Relaxed crystal structures

LaCrF6 (R-3), relaxed in r2SCAN:
{"group": "R-3", "cell": {"a": 6.925, "c": 6.801}, "sites": [["La", "3a", 0, 0, 0], ["Cr", "3b", 0, 0, 0.5], ["F", "18f", 0.0699, 0.2381, 0.6775]]}

BeGeF6 (R-3), relaxed in r2SCAN+U:
{"group": "R-3", "cell": {"a": 4.7, "c": 12.281}, "sites": [["Be", "3a", 0, 0, 0], ["Ge", "3b", 0, 0, 0.5], ["F", "18f", -0.005, 0.3881, 0.2512]]}
